Relaxed structures from a DFT study of In on Mo's site in free-standing monolayer 2H-MoTe2

They can include metastable forms and reference structures, such as a clean host or a free molecule. Learned potentials proposed many of the starting structures, and made any amorphous part.

A slab (InMo35Te72, charge +1, net moment 2 μB), relaxed in rev-vdW-DF2:
108
Lattice="21.2289 0 0 -10.6145 18.3848 0 0 0 20" pbc="T T F"
Te 0.001 2.317 8.131
Te -1.793 5.202 8.132
Te 1.796 5.202 8.14
Te -7.01 14.232 8.132
Te 6.994 14.223 8.13
Te -8.62 17.235 8.129
Te 8.575 17.207 8.129
Te -5.215 17.342 8.139
Te 5.202 17.33 8.128
Te 3.547 2.05 8.174
Te 7.09 2.042 8.187
Te 10.617 2.049 8.176
Te 14.154 2.041 8.194
Te 17.717 2.023 8.214
Te 5.313 5.119 8.188
Te 8.848 5.108 8.186
Te 12.386 5.105 8.19
Te 15.923 5.108 8.191
Te -3.547 8.189 8.184
Te 0.002 8.195 8.2
Te 3.548 8.191 8.18
Te 7.082 8.169 8.176
Te 10.614 8.171 8.188
Te 14.148 8.166 8.176
Te -5.295 11.218 8.182
Te -1.763 11.239 8.176
Te 1.763 11.238 8.177
Te 5.295 11.214 8.184
Te 8.842 11.233 8.191
Te 12.387 11.231 8.188
Te -3.518 14.289 8.197
Te -0.001 14.293 8.177
Te 3.515 14.285 8.204
Te 10.61 14.318 8.199
Te -1.747 17.362 8.18
Te 1.746 17.364 8.186
In 10.581 18.375 9.855
Mo 10.611 0.017 9.999
Mo 5.318 3.07 9.99
Mo 8.857 3.062 9.996
Mo 12.38 3.054 9.999
Mo 15.924 3.065 10.003
Mo 1.864 3.23 9.979
Mo -1.828 3.264 10.002
Mo -0.007 6.13 9.995
Mo 7.08 6.139 9.997
Mo 10.615 6.128 9.997
Mo 14.158 6.135 9.998
Mo -3.533 6.152 10.001
Mo 3.538 6.162 10
Mo -1.779 9.212 9.998
Mo 1.784 9.21 9.998
Mo 5.321 9.182 10
Mo 8.835 9.191 9.997
Mo 12.392 9.19 9.996
Mo 15.908 9.185 9.997
Mo -7.053 12.246 9.998
Mo -3.528 12.239 9.997
Mo 3.528 12.234 9.999
Mo 7.049 12.248 10.001
Mo -0.001 12.257 9.998
Mo 10.617 12.254 9.996
Mo 8.707 15.142 9.991
Mo -8.719 15.173 9.992
Mo -5.31 15.316 9.991
Mo -1.748 15.324 9.997
Mo 1.744 15.322 9.999
Mo 5.305 15.322 9.999
Mo 6.849 18.34 10
Mo -6.894 18.383 9.977
Mo -3.51 18.369 9.998
Mo 3.522 18.366 10.003
Te 3.541 2.044 11.788
Te 7.084 2.044 11.803
Te 14.151 2.04 11.808
Te 17.714 2.026 11.791
Te 10.614 2.05 11.821
Te 0.003 2.232 11.771
Te 5.312 5.113 11.803
Te 8.847 5.108 11.807
Te 12.385 5.107 11.806
Te 15.923 5.111 11.808
Te 1.788 5.179 11.844
Te -3.547 8.192 11.813
Te 0.002 8.192 11.795
Te 3.547 8.189 11.819
Te 7.083 8.167 11.821
Te 10.615 8.171 11.806
Te 14.147 8.168 11.818
Te -5.295 11.219 11.813
Te -1.764 11.24 11.819
Te 1.761 11.238 11.82
Te 5.295 11.215 11.816
Te 8.843 11.234 11.805
Te 12.388 11.232 11.805
Te -3.523 14.292 11.793
Te -0.003 14.292 11.819
Te 3.516 14.285 11.795
Te 10.611 14.318 11.788
Te 8.643 17.245 11.787
Te -8.695 17.278 11.763
Te -5.238 17.346 11.84
Te -1.751 17.362 11.817
Te 1.745 17.363 11.815
Te -1.791 5.203 11.864
Te -7.013 14.238 11.853
Te 7.004 14.235 11.865
Te 5.209 17.329 11.872

A slab (InMo35Te72, net moment 3 μB), relaxed in rev-vdW-DF2:
108
Lattice="21.2289 0 0 -10.6145 18.3848 0 0 0 20" pbc="T T F"
Te -1.791 5.198 8.143
Te 1.792 5.199 8.144
Te -7.009 14.234 8.143
Te 7.009 14.234 8.144
Te -5.216 17.338 8.144
Te 5.217 17.338 8.144
Te 3.525 2.035 8.213
Te 7.081 2.04 8.194
Te 10.614 2.046 8.183
Te 14.148 2.04 8.193
Te 17.704 2.036 8.212
Te 0.001 2.276 8.172
Te 5.308 5.113 8.193
Te 8.845 5.107 8.193
Te 12.384 5.107 8.192
Te 15.921 5.113 8.192
Te -3.545 8.193 8.182
Te 0 8.195 8.202
Te 3.546 8.193 8.183
Te 7.079 8.169 8.184
Te 10.614 8.171 8.192
Te 14.149 8.169 8.183
Te -5.292 11.218 8.182
Te -1.762 11.239 8.18
Te 1.763 11.239 8.181
Te 5.293 11.218 8.183
Te 8.841 11.232 8.193
Te 12.388 11.232 8.193
Te -3.518 14.288 8.202
Te 0 14.292 8.181
Te 3.518 14.288 8.202
Te 10.615 14.314 8.212
Te -8.643 17.247 8.172
Te 8.644 17.247 8.172
Te -1.746 17.359 8.182
Te 1.747 17.359 8.183
In 0.001 0.001 10.005
Mo 10.615 0.008 10
Mo 5.315 3.069 10
Mo 8.852 3.059 10.001
Mo 12.377 3.059 10
Mo 15.914 3.069 9.999
Mo -1.835 3.25 10
Mo 1.835 3.251 10
Mo 0 6.138 10
Mo 7.075 6.136 10.001
Mo 10.614 6.128 10
Mo 14.153 6.136 10
Mo -3.537 6.165 9.999
Mo 3.537 6.166 10
Mo -1.78 9.212 10
Mo 1.78 9.212 10
Mo 5.314 9.189 10.001
Mo 8.838 9.189 10
Mo 12.391 9.189 10
Mo 15.915 9.189 9.999
Mo -7.043 12.239 9.999
Mo -3.527 12.237 10
Mo 3.527 12.238 10.001
Mo 7.044 12.24 10
Mo 10.615 12.247 10
Mo 0 12.257 10
Mo -8.718 15.171 10
Mo 8.718 15.171 10
Mo -5.299 15.316 10
Mo -1.747 15.321 10
Mo 1.747 15.321 10
Mo 5.3 15.317 10
Mo -6.882 18.349 10
Mo 6.883 18.349 10
Mo -3.507 18.365 10
Mo 3.507 18.365 10
Te 3.525 2.035 11.788
Te 7.081 2.04 11.807
Te 10.615 2.047 11.817
Te 14.148 2.041 11.807
Te 17.704 2.036 11.787
Te 0 2.279 11.831
Te 5.308 5.113 11.808
Te 8.845 5.107 11.808
Te 12.384 5.107 11.808
Te 15.921 5.113 11.806
Te -3.546 8.193 11.817
Te 0 8.195 11.798
Te 3.546 8.193 11.818
Te 7.08 8.169 11.817
Te 10.615 8.171 11.808
Te 14.15 8.169 11.816
Te -5.292 11.218 11.817
Te -1.762 11.239 11.82
Te 1.763 11.239 11.82
Te 5.293 11.218 11.818
Te 8.841 11.232 11.807
Te 12.389 11.232 11.807
Te -3.518 14.287 11.798
Te 0 14.292 11.82
Te 3.518 14.288 11.799
Te 10.615 14.314 11.788
Te -8.641 17.246 11.83
Te 8.642 17.246 11.83
Te -1.746 17.359 11.818
Te 1.747 17.359 11.818
Te -1.792 5.199 11.856
Te 1.792 5.199 11.857
Te -7.009 14.234 11.856
Te 7.009 14.234 11.856
Te -5.216 17.337 11.857
Te 5.217 17.338 11.856

A slab (InMo35Te72, charge -1, net moment 2 μB), relaxed in rev-vdW-DF2:
108
Lattice="21.2289 0 0 -10.6145 18.3848 0 0 0 20" pbc="T T F"
Te -1.786 5.196 8.139
Te 1.792 5.195 8.149
Te -7.008 14.242 8.14
Te 7.001 14.234 8.141
Te -5.221 17.34 8.149
Te 5.212 17.33 8.14
Te 3.537 2.043 8.21
Te 7.084 2.036 8.2
Te 10.617 2.044 8.188
Te 14.152 2.034 8.197
Te 17.711 2.03 8.221
Te 0.006 2.267 8.177
Te 5.305 5.118 8.2
Te 8.846 5.108 8.192
Te 12.387 5.106 8.195
Te 15.928 5.111 8.197
Te -3.543 8.193 8.184
Te 0.001 8.193 8.206
Te 3.542 8.198 8.178
Te 7.078 8.173 8.188
Te 10.615 8.175 8.195
Te 14.152 8.171 8.186
Te -5.291 11.221 8.183
Te -1.763 11.239 8.179
Te 1.759 11.24 8.18
Te 5.286 11.219 8.181
Te 8.837 11.24 8.197
Te 12.39 11.24 8.198
Te -3.519 14.29 8.206
Te -0.001 14.289 8.18
Te 3.514 14.285 8.203
Te 10.613 14.325 8.221
Te 8.646 17.25 8.184
Te -8.646 17.258 8.174
Te -1.744 17.354 8.178
Te 1.744 17.353 8.181
In 0.016 0.003 10
Mo 10.614 -0.002 10
Mo 5.315 3.069 10
Mo 8.856 3.063 10
Mo 12.382 3.058 10
Mo 15.918 3.066 10
Mo 1.849 3.244 10
Mo -1.828 3.258 10
Mo -0.003 6.136 10
Mo 7.081 6.138 10
Mo 10.616 6.129 10
Mo 14.156 6.137 10
Mo -3.527 6.168 10
Mo 3.531 6.185 10
Mo -1.78 9.216 10
Mo 1.783 9.216 10
Mo 5.305 9.193 10
Mo 8.84 9.195 10
Mo 12.393 9.192 10
Mo 15.918 9.191 10
Mo -7.036 12.247 10
Mo -3.524 12.236 10
Mo 3.522 12.235 10
Mo 7.029 12.241 10
Mo -0.003 12.255 10
Mo 10.614 12.254 10
Mo -8.708 15.175 10
Mo 8.7 15.168 10
Mo -5.303 15.316 10
Mo -1.742 15.322 10
Mo 1.743 15.317 10
Mo 5.293 15.313 10
Mo 6.869 18.336 10
Mo -6.881 18.366 10
Mo -3.494 18.35 10
Mo 3.501 18.352 10
Te 3.537 2.043 11.79
Te 7.084 2.036 11.8
Te 10.617 2.044 11.812
Te 14.152 2.034 11.803
Te 17.711 2.03 11.779
Te 0.006 2.267 11.824
Te 5.305 5.118 11.8
Te 8.846 5.108 11.807
Te 12.387 5.106 11.805
Te 15.928 5.111 11.802
Te -3.543 8.193 11.816
Te 0.001 8.194 11.794
Te 3.542 8.198 11.822
Te 7.078 8.173 11.811
Te 10.615 8.175 11.805
Te 14.152 8.171 11.814
Te -5.291 11.221 11.816
Te -1.763 11.239 11.821
Te 1.759 11.24 11.819
Te 5.286 11.219 11.819
Te 8.837 11.24 11.803
Te 12.39 11.24 11.802
Te -3.519 14.29 11.794
Te -0.001 14.289 11.819
Te 3.514 14.285 11.797
Te 10.613 14.324 11.779
Te 8.646 17.25 11.816
Te -8.646 17.258 11.826
Te -1.744 17.354 11.822
Te 1.744 17.353 11.818
Te -1.786 5.196 11.861
Te 1.792 5.195 11.851
Te -7.008 14.241 11.86
Te 7.001 14.234 11.859
Te -5.221 17.34 11.851
Te 5.212 17.33 11.86

A slab (InMo35Te72, charge -2, net moment 1 μB), relaxed in rev-vdW-DF2:
108
Lattice="21.2289 0 0 -10.6145 18.3848 0 0 0 20" pbc="T T F"
Te -6.989 14.231 8.125
Te 6.988 14.231 8.126
Te 3.536 2.04 8.207
Te 7.08 2.032 8.201
Te 10.615 2.04 8.191
Te 14.149 2.032 8.201
Te 17.693 2.039 8.209
Te 0 2.236 8.184
Te 5.303 5.116 8.202
Te 8.845 5.108 8.193
Te 12.385 5.107 8.194
Te 15.927 5.115 8.202
Te -1.79 5.179 8.155
Te 1.791 5.179 8.155
Te -3.538 8.194 8.177
Te 0 8.184 8.207
Te 3.538 8.194 8.176
Te 7.076 8.176 8.189
Te 10.615 8.182 8.198
Te 14.153 8.176 8.188
Te -5.283 11.219 8.184
Te -1.759 11.235 8.178
Te 1.759 11.235 8.179
Te 5.283 11.219 8.185
Te 8.839 11.252 8.198
Te 12.39 11.252 8.198
Te -3.511 14.287 8.204
Te 0 14.284 8.179
Te 3.511 14.287 8.204
Te 10.614 14.361 8.25
Te -8.64 17.248 8.181
Te 8.64 17.249 8.182
Te -5.221 17.335 8.154
Te -1.743 17.35 8.175
Te 1.743 17.35 8.176
Te 5.221 17.335 8.155
Mo 5.311 3.066 9.999
Mo 8.853 3.063 9.998
Mo 12.377 3.062 9.999
Mo 15.917 3.066 10
Mo -1.842 3.222 10.001
Mo 1.843 3.22 10
Mo 0 6.131 10
Mo 7.081 6.14 9.999
Mo 10.614 6.131 9.999
Mo 14.149 6.141 9.999
Mo -3.528 6.185 10
Mo 3.529 6.186 9.999
Mo -5.3 9.19 9.999
Mo -1.78 9.214 9.999
Mo 1.781 9.214 9.999
Mo 5.3 9.19 9.999
Mo 8.836 9.203 9.999
Mo 12.394 9.202 9.999
Mo -7.025 12.249 9.999
Mo -3.515 12.235 9.999
Mo 3.515 12.235 9.999
Mo 7.025 12.248 10
Mo -0.001 12.251 9.999
Mo 10.615 12.262 10
Mo -8.65 15.176 10.001
Mo 8.65 15.176 10.002
Mo -5.296 15.3 9.999
Mo -1.738 15.318 9.998
Mo 1.738 15.317 9.999
Mo 5.294 15.299 10.001
Mo -3.487 18.344 9.999
Mo 3.487 18.345 10
Mo -6.878 18.373 10
Mo -0.001 18.374 9.999
Mo 6.878 18.371 10.002
In 10.616 18.369 10.002
Te 3.537 2.04 11.793
Te 7.081 2.032 11.796
Te 10.614 2.04 11.807
Te 14.148 2.032 11.798
Te 17.693 2.04 11.793
Te 0 2.235 11.817
Te 5.303 5.116 11.796
Te 8.845 5.108 11.805
Te 12.385 5.108 11.804
Te 15.926 5.116 11.797
Te -1.79 5.181 11.846
Te 1.791 5.18 11.844
Te -3.538 8.195 11.821
Te 0 8.185 11.792
Te 3.538 8.194 11.822
Te 7.076 8.176 11.809
Te 10.615 8.182 11.8
Te 14.153 8.176 11.809
Te -5.283 11.219 11.813
Te -1.759 11.236 11.82
Te 1.758 11.235 11.82
Te 5.282 11.218 11.814
Te 8.839 11.251 11.801
Te 12.391 11.251 11.8
Te -3.51 14.287 11.793
Te -0.001 14.284 11.818
Te 3.509 14.286 11.795
Te 10.615 14.359 11.752
Te -8.639 17.248 11.82
Te 8.64 17.248 11.822
Te -5.22 17.334 11.845
Te -1.743 17.349 11.822
Te 1.742 17.349 11.822
Te 5.219 17.334 11.847
Te -6.987 14.23 11.874
Te 6.987 14.229 11.875
